Relaxed crystal structures

PON (Cc), relaxed in PBEsol:
{"group": "Cc", "cell": {"a": 6.588, "b": 6.598, "c": 4.992, "beta": 135.41}, "sites": [["P", "4a", 0, 0.89, 0], ["N", "4a", 0.9404, 0.9293, 0.2487], ["O", "4a", 0.3247, 0.8114, 0.2523]]}

Na3PO3S (R3c), relaxed in r2SCAN:
{"group": "R3c", "cell": {"a": 8.575, "c": 11.526}, "sites": [["Na", "18b", 0.2338, 0.9449, 0.82], ["P", "6a", 0, 0, -0.0172], ["S", "6a", 0, 0, 0.1646], ["O", "18b", 0.1852, 0.148, 0.9404]]}

PON (Pna21), relaxed in r2SCAN:
{"group": "Pna2_1", "cell": {"a": 4.587, "b": 6.584, "c": 4.926}, "sites": [["P", "4a", 0.0507, 0.1097, 0], ["N", "4a", 0.0273, 0.0717, 0.3116], ["O", "4a", 0.3706, 0.1881, 0.9259]]}
